Relaxed structures from a DFT study of these cases:
- the Al-Ti pair (Al on Cu's site and Ti on Cu's site) in Cu (Fm-3m); 108-site supercell
- Al on Cu's site in Cu (Fm-3m); 108-site supercell
- Ti on Cu's site in Cu (Fm-3m); 108-site supercell

They can include metastable forms, forms that only their symmetry keeps from distorting, and reference structures, such as a clean host or a free molecule. Many lattices were held, and may come from another functional. Learned potentials proposed many of the starting structures, and made any amorphous part.

A supercell with Ti in place of Cu (107 Cu and 1 Ti atoms), relaxed in r2SCAN:
108
Lattice="0 0 10.7158 10.7158 0 0 0 10.7158 0" pbc="T T T"
Cu 0 0 0
Cu 3.572 0 0
Ti 7.144 0 0
Cu 1.786 1.787 0
Cu 5.327 1.816 0
Cu 8.96 1.816 0
Cu 0.016 3.588 0
Cu 3.556 3.588 0
Cu 7.144 3.572 0
Cu 1.786 5.358 0
Cu 5.357 5.358 0
Cu 8.931 5.358 0
Cu 0.016 7.127 0
Cu 3.556 7.127 0
Cu 7.144 7.144 0
Cu 1.786 8.929 0
Cu 5.327 8.899 0
Cu 8.96 8.899 0
Cu 1.786 0 1.787
Cu 5.327 0 1.816
Cu 8.96 0 1.816
Cu 0.01 1.794 1.794
Cu 3.562 1.794 1.794
Cu 7.144 1.816 1.816
Cu 1.786 3.578 1.791
Cu 5.35 3.582 1.794
Cu 8.938 3.582 1.794
Cu 0.006 5.358 1.791
Cu 3.566 5.358 1.791
Cu 7.144 5.358 1.787
Cu 1.786 7.138 1.791
Cu 5.35 7.134 1.794
Cu 8.938 7.134 1.794
Cu 0.01 8.922 1.794
Cu 3.562 8.922 1.794
Cu 7.144 8.899 1.816
Cu 0.016 0 3.588
Cu 3.556 0 3.588
Cu 7.144 0 3.572
Cu 1.786 1.791 3.578
Cu 5.35 1.794 3.582
Cu 8.938 1.794 3.582
Cu 0.005 3.577 3.577
Cu 3.567 3.577 3.577
Cu 7.144 3.588 3.588
Cu 1.786 5.358 3.577
Cu 5.353 5.358 3.578
Cu 8.935 5.358 3.578
Cu 0.005 7.139 3.577
Cu 3.567 7.139 3.577
Cu 7.144 7.127 3.588
Cu 1.786 8.924 3.578
Cu 5.35 8.922 3.582
Cu 8.938 8.922 3.582
Cu 1.786 0 5.358
Cu 5.357 0 5.358
Cu 8.931 0 5.358
Cu 0.006 1.791 5.358
Cu 3.566 1.791 5.358
Cu 7.144 1.787 5.358
Cu 1.786 3.577 5.358
Cu 5.353 3.578 5.358
Cu 8.935 3.578 5.358
Cu 0.005 5.358 5.358
Cu 3.567 5.358 5.358
Cu 7.144 5.358 5.358
Cu 1.786 7.139 5.358
Cu 5.353 7.138 5.358
Cu 8.935 7.138 5.358
Cu 0.006 8.924 5.358
Cu 3.566 8.924 5.358
Cu 7.144 8.929 5.358
Cu 0.016 0 7.127
Cu 3.556 0 7.127
Cu 7.144 0 7.144
Cu 1.786 1.791 7.138
Cu 5.35 1.794 7.134
Cu 8.938 1.794 7.134
Cu 0.005 3.577 7.139
Cu 3.567 3.577 7.139
Cu 7.144 3.588 7.127
Cu 1.786 5.358 7.139
Cu 5.353 5.358 7.138
Cu 8.935 5.358 7.138
Cu 0.005 7.139 7.139
Cu 3.567 7.139 7.139
Cu 7.144 7.127 7.127
Cu 1.786 8.924 7.138
Cu 5.35 8.922 7.134
Cu 8.938 8.922 7.134
Cu 1.786 0 8.929
Cu 5.327 0 8.899
Cu 8.96 0 8.899
Cu 0.01 1.794 8.922
Cu 3.562 1.794 8.922
Cu 7.144 1.816 8.899
Cu 1.786 3.578 8.924
Cu 5.35 3.582 8.922
Cu 8.938 3.582 8.922
Cu 0.006 5.358 8.924
Cu 3.566 5.358 8.924
Cu 7.144 5.358 8.929
Cu 1.786 7.138 8.924
Cu 5.35 7.134 8.922
Cu 8.938 7.134 8.922
Cu 0.01 8.922 8.922
Cu 3.562 8.922 8.922
Cu 7.144 8.899 8.899

A supercell with Al in place of Cu and Ti in place of Cu (1 Al, 106 Cu and 1 Ti atoms), relaxed in r2SCAN:
108
Lattice="0 0 10.7158 10.7158 0 0 0 10.7158 0" pbc="T T T"
Cu 0.038 0.025 0
Cu 3.567 0.001 0
Al 7.071 0.073 0
Cu 1.804 1.805 0
Cu 5.327 1.817 0
Cu 8.938 1.796 0
Cu 0.006 3.576 0
Cu 3.568 3.576 0
Cu 7.143 3.577 0
Cu 1.809 5.335 0
Cu 5.339 5.34 0
Cu 8.936 5.359 0
Cu 0.055 7.089 0
Cu 3.568 7.138 0
Cu 7.119 7.106 0
Cu 1.785 8.923 0
Cu 5.348 8.922 0
Ti 8.991 8.869 0
Cu 1.798 0.01 1.799
Cu 5.324 0.014 1.815
Cu 8.935 0.023 1.806
Cu 0.009 1.798 1.794
Cu 3.563 1.801 1.799
Cu 7.13 1.82 1.815
Cu 1.789 3.575 1.796
Cu 5.343 3.581 1.799
Cu 8.934 3.576 1.791
Cu 0.014 5.345 1.802
Cu 7.134 5.346 1.799
Cu 3.569 5.355 1.796
Cu 1.799 7.13 1.802
Cu 5.346 7.135 1.794
Cu 8.936 7.099 1.829
Cu 0.045 8.923 1.829
Cu 3.568 8.926 1.791
Cu 7.121 8.925 1.806
Cu 0.008 0.008 3.581
Cu 3.563 0.006 3.588
Cu 7.135 0.009 3.584
Cu 1.786 1.792 3.58
Cu 5.347 1.797 3.585
Cu 8.931 1.8 3.584
Cu 0.006 3.571 3.581
Cu 3.567 3.576 3.582
Cu 7.138 3.581 3.588
Cu 8.931 5.339 3.596
Cu 1.791 5.353 3.582
Cu 5.352 5.357 3.58
Cu 0.011 7.133 3.589
Cu 3.573 7.138 3.581
Cu 7.136 7.136 3.581
Cu 1.805 8.928 3.596
Cu 5.343 8.929 3.584
Cu 8.932 8.927 3.567
Cu 1.784 0.006 5.358
Cu 5.35 0.003 5.358
Cu 0.003 1.79 5.358
Cu 3.566 1.793 5.358
Cu 7.141 1.793 5.358
Cu 1.788 3.573 5.358
Cu 5.351 3.578 5.358
Cu 8.932 3.569 5.358
Cu 0.006 5.351 5.358
Cu 3.571 5.356 5.358
Cu 7.138 5.359 5.358
Cu 1.793 7.137 5.358
Cu 5.354 7.141 5.358
Cu 8.93 7.144 5.358
Cu 0 8.93 5.358
Cu 3.575 8.928 5.358
Cu 7.146 8.928 5.358
Cu 8.932 10.714 5.358
Cu 0.008 0.008 7.135
Cu 3.563 0.006 7.128
Cu 7.135 0.009 7.132
Cu 1.786 1.792 7.136
Cu 5.347 1.797 7.131
Cu 8.931 1.8 7.132
Cu 0.006 3.571 7.135
Cu 3.567 3.576 7.134
Cu 7.138 3.581 7.128
Cu 8.931 5.339 7.12
Cu 1.791 5.353 7.134
Cu 5.352 5.357 7.136
Cu 0.011 7.133 7.127
Cu 3.573 7.138 7.135
Cu 7.136 7.136 7.135
Cu 1.805 8.928 7.12
Cu 5.343 8.929 7.132
Cu 8.932 8.927 7.148
Cu 1.798 0.01 8.917
Cu 5.324 0.014 8.901
Cu 8.935 0.023 8.91
Cu 0.009 1.798 8.922
Cu 3.563 1.801 8.917
Cu 7.13 1.82 8.901
Cu 1.789 3.575 8.92
Cu 5.343 3.581 8.917
Cu 8.934 3.576 8.925
Cu 0.014 5.345 8.914
Cu 7.134 5.346 8.917
Cu 3.569 5.355 8.92
Cu 1.799 7.13 8.914
Cu 5.346 7.135 8.922
Cu 8.936 7.099 8.887
Cu 0.045 8.923 8.887
Cu 3.568 8.926 8.925
Cu 7.121 8.925 8.91

A supercell with Al in place of Cu and Ti in place of Cu (1 Al, 106 Cu and 1 Ti atoms), relaxed in r2SCAN:
108
Lattice="0 0 10.7158 10.7158 0 0 0 10.7158 0" pbc="T T T"
Cu 0.011 0 0
Ti 3.581 0 0
Al 7.13 0 0
Cu 1.758 1.818 0
Cu 5.379 1.835 0
Cu 8.937 1.796 0
Cu 3.566 3.578 0
Cu 7.161 3.596 0
Cu 10.704 3.59 0
Cu 1.782 5.358 0
Cu 5.354 5.358 0
Cu 8.936 5.358 0
Cu 3.566 7.138 0
Cu 7.161 7.12 0
Cu 10.704 7.125 0
Cu 1.758 8.897 0
Cu 5.379 8.881 0
Cu 8.937 8.92 0
Cu 1.758 0 1.818
Cu 5.379 0 1.835
Cu 8.937 0 1.796
Cu 3.571 1.82 1.82
Cu 7.154 1.807 1.807
Cu 10.709 1.798 1.798
Cu 1.777 3.583 1.797
Cu 5.363 3.589 1.8
Cu 8.934 3.581 1.796
Cu 3.567 5.358 1.789
Cu 7.151 5.358 1.796
Cu 10.713 5.358 1.793
Cu 1.777 7.133 1.797
Cu 5.363 7.127 1.8
Cu 8.934 7.135 1.796
Cu 3.571 8.896 1.82
Cu 7.154 8.909 1.807
Cu 10.709 8.918 1.798
Cu 3.566 0 3.578
Cu 7.161 0 3.596
Cu 10.704 0 3.59
Cu 1.777 1.797 3.583
Cu 5.363 1.8 3.589
Cu 8.934 1.796 3.581
Cu 3.568 3.591 3.591
Cu 7.149 3.582 3.582
Cu 10.714 3.579 3.579
Cu 1.779 5.358 3.579
Cu 5.36 5.358 3.581
Cu 8.933 5.358 3.579
Cu 3.568 7.125 3.591
Cu 7.149 7.134 3.582
Cu 10.714 7.137 3.579
Cu 1.777 8.919 3.583
Cu 5.363 8.915 3.589
Cu 8.934 8.92 3.581
Cu 1.782 0 5.358
Cu 5.354 0 5.358
Cu 8.936 0 5.358
Cu 3.567 1.789 5.358
Cu 7.151 1.796 5.358
Cu 10.713 1.793 5.358
Cu 1.779 3.579 5.358
Cu 5.36 3.581 5.358
Cu 8.933 3.579 5.358
Cu 3.567 5.358 5.358
Cu 7.149 5.358 5.358
Cu 10.713 5.358 5.358
Cu 1.779 7.137 5.358
Cu 5.36 7.135 5.358
Cu 8.933 7.137 5.358
Cu 3.567 8.927 5.358
Cu 7.151 8.92 5.358
Cu 10.713 8.923 5.358
Cu 3.566 0 7.138
Cu 7.161 0 7.12
Cu 10.704 0 7.125
Cu 1.777 1.797 7.133
Cu 5.363 1.8 7.127
Cu 8.934 1.796 7.135
Cu 3.568 3.591 7.125
Cu 7.149 3.582 7.134
Cu 10.714 3.579 7.137
Cu 1.779 5.358 7.137
Cu 5.36 5.358 7.135
Cu 8.933 5.358 7.137
Cu 3.568 7.125 7.125
Cu 7.149 7.134 7.134
Cu 10.714 7.137 7.137
Cu 1.777 8.919 7.133
Cu 5.363 8.915 7.127
Cu 8.934 8.92 7.135
Cu 1.758 0 8.897
Cu 5.379 0 8.881
Cu 8.937 0 8.92
Cu 3.571 1.82 8.896
Cu 7.154 1.807 8.909
Cu 10.709 1.798 8.918
Cu 1.777 3.583 8.919
Cu 5.363 3.589 8.915
Cu 8.934 3.581 8.92
Cu 3.567 5.358 8.927
Cu 7.151 5.358 8.92
Cu 10.713 5.358 8.923
Cu 1.777 7.133 8.919
Cu 5.363 7.127 8.915
Cu 8.934 7.135 8.92
Cu 3.571 8.896 8.896
Cu 7.154 8.909 8.909
Cu 10.709 8.918 8.918

A supercell with Al in place of Cu and Ti in place of Cu (1 Al, 106 Cu and 1 Ti atoms), relaxed in r2SCAN:
108
Lattice="0 0 10.7158 10.7158 0 0 0 10.7158 0" pbc="T T T"
Cu 1.804 1.79 0.016
Cu 5.334 1.796 0.016
Cu 0.012 3.584 0.01
Cu 3.568 3.582 0.006
Cu 7.135 3.588 0.011
Cu 1.791 5.363 0.006
Cu 5.349 5.363 0.005
Cu 8.933 5.375 0.016
Cu 0.01 7.14 0.006
Cu 3.567 7.139 0.004
Cu 7.138 7.137 0.006
Cu 1.791 8.921 0.005
Cu 5.343 8.915 0.004
Cu 8.94 8.906 0.016
Cu 0.016 10.707 0.011
Cu 3.565 10.71 0.006
Al 7.133 10.705 0.016
Cu 8.941 0 1.797
Cu 0.004 1.79 1.79
Cu 3.57 1.79 1.789
Cu 7.143 1.797 1.797
Cu 1.792 3.58 1.787
Cu 5.348 3.581 1.79
Cu 8.934 3.576 1.79
Cu 0.008 5.364 1.787
Cu 3.569 5.363 1.788
Cu 7.138 5.364 1.79
Cu 1.791 7.141 1.788
Cu 5.349 7.141 1.79
Cu 8.934 7.142 1.789
Cu 0.009 8.92 1.79
Cu 3.569 8.921 1.79
Cu 7.136 8.911 1.802
Cu 1.793 10.71 1.79
Cu 5.339 10.708 1.802
Cu 1.803 1.788 3.557
Cu 5.337 1.791 3.559
Cu 8.934 1.79 3.577
Cu 0.013 3.585 3.563
Cu 3.569 3.58 3.568
Cu 7.134 3.586 3.567
Cu 1.791 5.363 3.568
Cu 5.35 5.363 3.57
Cu 8.932 5.375 3.557
Cu 0.008 7.141 3.568
Cu 3.569 7.141 3.571
Cu 7.138 7.138 3.573
Cu 1.791 8.922 3.57
Cu 5.348 8.92 3.573
Cu 8.934 8.909 3.559
Cu 0.014 10.706 3.567
Cu 3.566 10.71 3.573
Cu 7.135 10.707 3.569
Cu 0.036 1.789 5.324
Cu 7.113 1.79 5.326
Cu 1.797 3.583 5.348
Cu 5.344 3.583 5.35
Cu 8.933 3.608 5.324
Cu 0.011 5.369 5.348
Cu 7.135 5.366 5.35
Cu 0.011 8.916 5.35
Cu 7.136 8.916 5.35
Cu 1.794 10.706 5.35
Cu 5.344 10.708 5.35
Cu 8.934 10.685 5.326
Cu 3.568 1.788 5.357
Cu 3.57 5.364 5.353
Cu 1.792 7.142 5.353
Cu 5.35 7.141 5.354
Cu 8.932 7.14 5.357
Cu 3.569 8.922 5.354
Cu 3.566 0 7.139
Cu 1.784 1.788 7.14
Cu 5.353 1.79 7.14
Ti 8.939 1.795 7.134
Cu 0.034 3.606 7.142
Cu 3.568 3.576 7.141
Cu 7.113 3.605 7.139
Cu 1.803 5.375 7.142
Cu 5.339 5.374 7.142
Cu 8.932 5.356 7.14
Cu 0.004 7.14 7.141
Cu 3.569 7.141 7.141
Cu 7.144 7.138 7.139
Cu 1.802 8.911 7.142
Cu 5.339 8.911 7.141
Cu 8.934 8.925 7.14
Cu 0.033 10.685 7.139
Cu 7.115 10.687 7.137
Cu 3.568 1.79 8.926
Cu 7.111 1.801 8.95
Cu 1.796 3.583 8.937
Cu 5.342 3.584 8.934
Cu 0.012 5.368 8.937
Cu 3.569 5.364 8.934
Cu 7.135 5.368 8.935
Cu 1.792 7.141 8.934
Cu 5.348 7.14 8.931
Cu 8.934 7.14 8.926
Cu 0.012 8.914 8.934
Cu 3.568 8.92 8.931
Cu 7.136 8.908 8.926
Cu 1.796 10.707 8.935
Cu 5.336 10.708 8.926
Cu 8.944 10.683 8.95
Cu 0.033 1.79 8.957
Cu 8.934 3.605 8.957
Cu 8.938 1.794 10.714
